Relaxed point defects in LiIn5Se8 (P-42m)

Each is one defect in a periodic cell, named by the atoms that it adds and removes. Nearby atoms may have rearranged, and its site needn't be the most stable one. Unless it was free, the lattice is the bulk crystal's, which may come from another functional.

One In vacancy (In24Li5Se40, net moment 1 μB), relaxed in r2SCAN+rVV10:
69
Lattice="5.7869 -11.5737 0 17.3606 -5.7869 0 17.3606 -23.1475 11.7093" pbc="T T T"
Li 17.408 -6.002 0.049
Li 5.816 -5.783 0.011
Li 17.24 -11.43 0.111
Se 7.287 -10.136 1.2
Se 10.118 -7.232 1.164
Se 13.14 -15.823 1.308
Se 10.046 -13.103 1.315
Se 21.659 -13.101 1.336
Se 13.079 -10.043 1.317
Se 18.945 -15.772 1.37
Se 15.802 -13.094 1.371
Se 18.895 -9.998 1.39
Se 15.785 -7.39 1.396
In 14.461 -17.447 2.78
In 11.59 -14.468 2.814
In 20.276 -11.581 2.845
In 8.737 -11.486 2.809
In 5.899 -8.689 2.788
In 11.49 -8.667 2.776
In 23.166 -20.219 2.94
In 20.26 -17.354 2.886
In 17.342 -14.476 2.875
In 14.434 -11.547 2.868
Se 13.342 -19.111 4.435
Se 24.476 -24.457 4.535
Se 15.645 -21.383 4.45
Se 18.61 -18.667 4.51
Se 24.524 -18.604 4.547
Se 10.311 -16.062 4.517
Se 16.014 -16.09 4.512
Se 21.906 -16.04 4.514
Se 12.842 -12.873 4.534
Se 21.81 -21.832 4.568
In 26.08 -26.057 5.815
In 20.206 -20.222 5.834
In 26.086 -20.237 5.822
In 14.442 -14.49 5.818
Se 24.455 -27.634 7.129
Se 21.818 -24.463 7.132
Se 27.667 -24.46 7.149
Se 16.085 -24.41 7.143
Se 24.484 -21.829 7.129
Se 21.85 -18.651 7.13
Se 12.881 -16.113 7.148
Se 18.623 -21.814 7.175
Se 30.986 -26.87 7.337
Se 15.331 -19.386 7.358
In 28.94 -31.829 8.797
In 34.726 -31.842 8.801
In 26.053 -28.923 8.799
In 23.15 -26.033 8.796
In 26.051 -23.151 8.817
In 20.243 -23.144 8.823
In 31.956 -28.889 8.908
In 28.987 -25.909 8.939
In 20.142 -28.965 8.952
In 17.32 -20.355 8.974
Se 27.407 -33.178 10.327
Se 33.132 -33.127 10.329
Se 24.667 -30.44 10.321
Se 30.445 -30.391 10.283
Se 21.667 -27.46 10.312
Se 27.448 -27.396 10.305
Se 18.955 -24.764 10.321
Se 24.689 -24.695 10.33
Se 36.146 -36.132 10.597
Se 33.278 -27.516 10.584
Li 28.936 -34.732 11.672
Li 29.019 -28.833 11.681
